Relaxed structures: I41md TaP(101) on P63/mmc WSe2(0001)

2 cells of TaP(101) on 4 of WSe2(0001), with [010] along [11-20]; the film is strained by −0.5% and −3.3% in the plane and +1.6% along its normal. The learned potential PET-MAD placed the film on the substrate, for up to three pairs of terminations. DFT then relaxed up to 6 Å on each side of the interface, with the rest of the substrate held and the rest of the film rigid, and the same atoms of each slab alone.

The interface (16 P, 32 Se, 16 Ta and 16 W atoms), relaxed in r2SCAN+rVV10:
80
Lattice="3.2993 0 0 0 11.4292 0 0 0 51.2" pbc="T T F"
Se 1.656 0.946 6.701
Se 0.006 3.803 6.701
Se 1.656 6.66 6.701
Se 0.006 9.518 6.701
W 0.004 1.898 8.365
W 1.653 4.755 8.365
W 0.004 7.613 8.365
W 1.653 10.47 8.365
Se 1.653 0.945 10.025
Se 0.004 3.803 10.025
Se 1.653 6.66 10.025
Se 0.004 9.517 10.025
Se 0 1.905 13.341
Se 1.65 4.762 13.341
Se 0 7.619 13.341
Se 1.65 10.477 13.341
W 1.65 0.952 15.008
W 0 3.81 15.008
W 1.65 6.667 15.008
W 0 9.524 15.008
Se 0 1.905 16.674
Se 1.65 4.762 16.674
Se 0 7.619 16.674
Se 1.65 10.477 16.674
Se 1.65 0.952 19.883
Se 0 3.81 19.883
Se 1.65 6.667 19.883
Se 0 9.524 19.883
W 0 1.905 21.549
W 1.65 4.762 21.549
W 0 7.619 21.549
W 1.65 10.477 21.549
Se 1.65 0.952 23.215
Se 0 3.81 23.215
Se 1.65 6.667 23.215
Se 0 9.524 23.215
Se 3.267 7.586 26.425
Se 1.63 10.493 26.436
Se 3.297 1.873 26.503
Se 1.638 4.723 26.458
W 3.293 3.783 28.137
W 1.615 6.644 28.103
W 3.274 9.502 28.072
W 1.648 0.934 28.172
Se 1.629 10.419 29.748
Se 1.639 4.746 29.778
Se 3.255 7.62 29.762
Se 0.008 1.892 29.881
P 0.202 5.616 32.513
P 1.833 11.306 32.544
Ta 0.167 1.644 32.941
Ta 1.868 7.361 33.072
Ta 1.853 4.276 33.778
Ta 0.181 9.986 33.812
P 1.831 2.022 34.79
P 0.205 7.75 34.854
P 0.196 4.647 35.637
P 1.838 10.373 35.66
Ta 0.187 0.717 36.194
Ta 1.847 6.42 36.2
Ta 1.843 3.322 36.969
Ta 0.191 9.044 36.993
P 1.841 1.093 38.08
P 0.192 6.807 38.08
P 0.192 3.73 38.858
P 1.842 9.445 38.858
Ta 1.843 5.496 39.431
Ta 0.193 11.21 39.431
Ta 1.843 2.423 40.213
Ta 0.193 8.137 40.213
P 1.842 0.172 41.267
P 0.192 5.887 41.267
P 0.193 2.813 42.133
P 1.843 8.528 42.133
Ta 1.843 4.623 42.679
Ta 0.194 10.338 42.679
Ta 1.843 1.4 43.315
Ta 0.194 7.114 43.315
P 0.186 5.072 44.56
P 1.836 10.787 44.56

The strained slab of I41md TaP(101) alone (16 P and 16 Ta atoms), relaxed in r2SCAN+rVV10:
32
Lattice="3.2993 0 0 0 11.4292 0 0 0 25.6" pbc="T T F"
P 0.182 5.577 6.763
P 1.832 11.291 6.763
Ta 0.182 1.59 7.382
Ta 1.832 7.304 7.382
Ta 1.832 4.237 8.068
Ta 0.182 9.951 8.068
P 1.832 2.011 9.161
P 0.182 7.725 9.161
P 0.182 4.626 9.938
P 1.832 10.341 9.938
Ta 0.182 0.686 10.512
Ta 1.832 6.4 10.512
Ta 1.832 3.311 11.298
Ta 0.182 9.026 11.298
P 1.832 1.077 12.398
P 0.182 6.792 12.398
P 0.182 3.715 13.175
P 1.832 9.43 13.175
Ta 1.833 5.481 13.748
Ta 0.183 11.195 13.748
Ta 1.833 2.407 14.53
Ta 0.183 8.122 14.53
P 1.832 0.157 15.584
P 0.183 5.871 15.584
P 0.183 2.798 16.451
P 1.833 8.512 16.451
Ta 1.833 4.608 16.996
Ta 0.184 10.322 16.996
Ta 1.833 1.384 17.633
Ta 0.184 7.099 17.633
P 0.176 5.057 18.877
P 1.826 10.771 18.877

The interface (16 P, 32 Se, 16 Ta and 16 W atoms), relaxed in r2SCAN+rVV10:
80
Lattice="3.2993 0 0 0 11.4292 0 0 0 51.2" pbc="T T F"
Se 1.656 0.946 6.838
Se 0.006 3.803 6.838
Se 1.656 6.66 6.838
Se 0.006 9.518 6.838
W 0.004 1.898 8.502
W 1.653 4.755 8.502
W 0.004 7.613 8.502
W 1.653 10.47 8.502
Se 1.653 0.945 10.162
Se 0.004 3.803 10.162
Se 1.653 6.66 10.162
Se 0.004 9.517 10.162
Se 0 1.905 13.478
Se 1.65 4.762 13.478
Se 0 7.619 13.478
Se 1.65 10.477 13.478
W 1.65 0.952 15.144
W 0 3.81 15.144
W 1.65 6.667 15.144
W 0 9.524 15.144
Se 0 1.905 16.811
Se 1.65 4.762 16.811
Se 0 7.619 16.811
Se 1.65 10.477 16.811
Se 1.65 0.952 20.02
Se 0 3.81 20.02
Se 1.65 6.667 20.02
Se 0 9.524 20.02
W 0 1.905 21.686
W 1.65 4.762 21.686
W 0 7.619 21.686
W 1.65 10.477 21.686
Se 1.65 0.952 23.352
Se 0 3.81 23.352
Se 1.65 6.667 23.352
Se 0 9.524 23.352
Se 3.297 1.858 26.58
Se 1.654 4.706 26.584
Se 0.007 7.572 26.576
Se 1.65 10.423 26.582
W 1.646 0.898 28.241
W 1.658 6.614 28.238
W 0.003 3.758 28.255
W 0.001 9.473 28.252
Se 3.295 1.845 29.906
Se 1.654 4.716 29.917
Se 0.009 7.561 29.901
Se 1.65 10.428 29.917
P 0.916 3.31 32.829
P 2.563 9.024 32.827
P 0.915 0.124 33.513
P 2.564 5.839 33.509
Ta 2.558 1.923 34.116
Ta 0.922 7.638 34.117
Ta 0.92 4.561 34.883
Ta 2.559 10.274 34.883
P 0.913 2.317 36.001
P 2.566 8.032 36.001
P 2.566 4.937 36.803
P 0.913 10.652 36.803
Ta 2.564 0.992 37.374
Ta 0.916 6.706 37.374
Ta 0.915 3.621 38.158
Ta 2.564 9.336 38.158
P 0.915 1.377 39.252
P 2.565 7.092 39.252
P 2.565 3.951 40.039
P 0.915 9.665 40.039
Ta 2.566 0.028 40.554
Ta 0.916 5.742 40.554
Ta 0.916 2.672 41.432
Ta 2.566 8.387 41.432
P 0.916 0.382 42.364
P 2.566 6.096 42.364
P 2.565 3.059 43.421
P 0.915 8.774 43.421
Ta 0.915 4.933 43.777
Ta 2.565 10.647 43.777
Ta 0.913 1.49 44.438
Ta 2.562 7.205 44.438

The strained slab of I41md TaP(101) alone (16 P and 16 Ta atoms), relaxed in r2SCAN+rVV10:
32
Lattice="3.2993 0 0 0 11.4292 0 0 0 25.6" pbc="T T F"
P 0.915 3.336 6.992
P 2.564 9.05 6.992
P 0.915 0.131 7.708
P 2.564 5.845 7.708
Ta 2.564 1.935 8.289
Ta 0.915 7.649 8.289
Ta 0.915 4.559 9.073
Ta 2.564 10.274 9.073
P 0.915 2.32 10.182
P 2.564 8.034 10.182
P 2.564 4.945 10.989
P 0.915 10.659 10.989
Ta 2.564 0.999 11.559
Ta 0.915 6.713 11.559
Ta 0.915 3.629 12.341
Ta 2.564 9.344 12.341
P 0.915 1.385 13.435
P 2.565 7.1 13.435
P 2.565 3.958 14.223
P 0.915 9.673 14.223
Ta 2.566 0.035 14.738
Ta 0.916 5.75 14.738
Ta 0.916 2.68 15.616
Ta 2.565 8.394 15.616
P 0.916 0.389 16.548
P 2.566 6.104 16.548
P 2.564 3.067 17.604
P 0.915 8.782 17.604
Ta 0.915 4.94 17.961
Ta 2.565 10.655 17.961
Ta 0.912 1.498 18.621
Ta 2.562 7.213 18.621
